Relaxed structures: CsLiHgTe2

In CsLiHgTe2, one Li atom in 5 was replaced by Na, Mn or Zn. All runs used one cell of 25 atoms, in which the atoms and the lattice relaxed.

CsLiHgTe2 (I-4m2), relaxed in r2SCAN:
{"group": "I-4m2", "cell": {"a": 4.664, "c": 15.79}, "sites": [["Cs", "2a", 0, 0, 0], ["Hg", "2c", 0, 0.5, 0.25], ["Li", "2d", 0, 0.5, 0.75], ["Te", "4e", 0, 0, 0.3571]]}

CsLiHgTe2 (I-4m2), relaxed in r2SCAN+rVV10:
{"group": "I-4m2", "cell": {"a": 4.618, "c": 15.543}, "sites": [["Cs", "2a", 0, 0, 0], ["Hg", "2c", 0, 0.5, 0.25], ["Li", "2d", 0, 0.5, 0.75], ["Te", "4e", 0, 0, 0.3592]]}

Na substituting for Li in CsLiHgTe2 (I-4m2), 1 in 5, relaxed in r2SCAN:
{"group": "I-4", "cell": {"a": 10.494, "c": 15.796}, "sites": [["Cs", "2b", 0, 0, 0.5], ["Cs", "8g", 0.098, 0.6983, 0.9985], ["Hg", "2c", 0, 0.5, 0.25], ["Hg", "8g", 0.1004, 0.1985, 0.7498], ["Li", "8g", 0.0958, 0.2018, 0.2487], ["Na", "2d", 0, 0.5, 0.75], ["Te", "4e", 0, 0, 0.1426], ["Te", "8g", 0.1015, 0.6985, 0.3571], ["Te", "8g", 0.1059, 0.7113, 0.6418]]}

Na substituting for Li in CsLiHgTe2 (I-4m2), 1 in 5, relaxed in PBEsol:
{"group": "I-4", "cell": {"a": 10.34, "c": 15.384}, "sites": [["Cs", "2b", 0, 0, 0.5], ["Cs", "8g", 0.0977, 0.6979, 0.998], ["Hg", "2c", 0, 0.5, 0.25], ["Hg", "8g", 0.1006, 0.1976, 0.7497], ["Li", "8g", 0.0954, 0.2021, 0.2481], ["Na", "2d", 0, 0.5, 0.75], ["Te", "4e", 0, 0, 0.139], ["Te", "8g", 0.1011, 0.6985, 0.3604], ["Te", "8g", 0.1066, 0.7124, 0.6391]]}

Na substituting for Li in CsLiHgTe2 (I-4m2), 1 in 5, relaxed in r2SCAN+rVV10:
{"group": "I-4", "cell": {"a": 10.392, "c": 15.539}, "sites": [["Cs", "2b", 0, 0, 0.5], ["Cs", "8g", 0.0977, 0.6979, 0.9981], ["Hg", "2c", 0, 0.5, 0.25], ["Hg", "8g", 0.1002, 0.1984, 0.7497], ["Li", "8g", 0.0958, 0.2019, 0.2485], ["Na", "2d", 0, 0.5, 0.75], ["Te", "4e", 0, 0, 0.1403], ["Te", "8g", 0.1013, 0.6987, 0.3593], ["Te", "8g", 0.1061, 0.7113, 0.6398]]}

Mn substituting for Li in CsLiHgTe2 (I-4m2), 1 in 5, spin-polarized, relaxed in r2SCAN:
{"group": "I-4", "cell": {"a": 10.59, "c": 15.71}, "sites": [["Cs", "2b", 0, 0, 0.5], ["Cs", "8g", 0.103, 0.7027, 0.9996], ["Hg", "2c", 0, 0.5, 0.25], ["Hg", "8g", 0.1062, 0.1883, 0.7497], ["Li", "8g", 0.1026, 0.2011, 0.2462], ["Mn", "2d", 0, 0.5, 0.75], ["Te", "4e", 0, 0, 0.1401], ["Te", "8g", 0.094, 0.6973, 0.3592], ["Te", "8g", 0.0949, 0.6937, 0.6478]]}

Mn substituting for Li in CsLiHgTe2 (I-4m2), 1 in 5, spin-polarized, relaxed in PBEsol:
{"group": "I-4", "cell": {"a": 10.389, "c": 15.34}, "sites": [["Cs", "2b", 0, 0, 0.5], ["Cs", "8g", 0.1032, 0.7026, 0.0002], ["Hg", "2c", 0, 0.5, 0.25], ["Hg", "8g", 0.1042, 0.1901, 0.7492], ["Li", "8g", 0.1026, 0.2011, 0.2467], ["Mn", "2d", 0, 0.5, 0.75], ["Te", "4e", 0, 0, 0.1373], ["Te", "8g", 0.0947, 0.6987, 0.3621], ["Te", "8g", 0.0952, 0.6911, 0.6445]]}

Mn substituting for Li in CsLiHgTe2 (I-4m2), 1 in 5, spin-polarized, relaxed in r2SCAN+rVV10:
{"group": "I-4", "cell": {"a": 10.479, "c": 15.449}, "sites": [["Cs", "2b", 0, 0, 0.5], ["Cs", "8g", 0.1033, 0.7029, 0.9996], ["Hg", "2c", 0, 0.5, 0.25], ["Hg", "8g", 0.1064, 0.1887, 0.7495], ["Li", "8g", 0.1023, 0.2011, 0.2465], ["Mn", "2d", 0, 0.5, 0.75], ["Te", "4e", 0, 0, 0.1383], ["Te", "8g", 0.0942, 0.6969, 0.3615], ["Te", "8g", 0.0952, 0.6943, 0.6452]]}

Zn substituting for Li in CsLiHgTe2 (I-4m2), 1 in 5, relaxed in r2SCAN:
{"group": "I-4", "cell": {"a": 10.589, "c": 15.654}, "sites": [["Cs", "2b", 0, 0, 0.5], ["Cs", "8g", 0.1038, 0.7024, 0.9982], ["Hg", "2c", 0, 0.5, 0.25], ["Hg", "8g", 0.1071, 0.185, 0.7496], ["Li", "8g", 0.1052, 0.2008, 0.2452], ["Te", "4e", 0, 0, 0.1385], ["Te", "8g", 0.0916, 0.697, 0.36], ["Te", "8g", 0.0935, 0.6908, 0.6506], ["Zn", "2d", 0, 0.5, 0.75]]}

Zn substituting for Li in CsLiHgTe2 (I-4m2), 1 in 5, relaxed in PBEsol:
{"group": "I-4", "cell": {"a": 10.418, "c": 15.274}, "sites": [["Cs", "2b", 0, 0, 0.5], ["Cs", "8g", 0.1039, 0.7022, 0.9984], ["Hg", "2c", 0, 0.5, 0.25], ["Hg", "8g", 0.1067, 0.1852, 0.7494], ["Li", "8g", 0.1047, 0.2009, 0.2454], ["Te", "4e", 0, 0, 0.1353], ["Te", "8g", 0.0919, 0.697, 0.3631], ["Te", "8g", 0.0942, 0.6912, 0.6475], ["Zn", "2d", 0, 0.5, 0.75]]}

Zn substituting for Li in CsLiHgTe2 (I-4m2), 1 in 5, relaxed in r2SCAN+rVV10:
{"group": "I-4", "cell": {"a": 10.482, "c": 15.385}, "sites": [["Cs", "2b", 0, 0, 0.5], ["Cs", "8g", 0.1042, 0.7027, 0.9983], ["Hg", "2c", 0, 0.5, 0.25], ["Hg", "8g", 0.1072, 0.1852, 0.7492], ["Li", "8g", 0.1048, 0.2009, 0.2456], ["Te", "4e", 0, 0, 0.1368], ["Te", "8g", 0.0921, 0.6965, 0.3625], ["Te", "8g", 0.0941, 0.6914, 0.6481], ["Zn", "2d", 0, 0.5, 0.75]]}
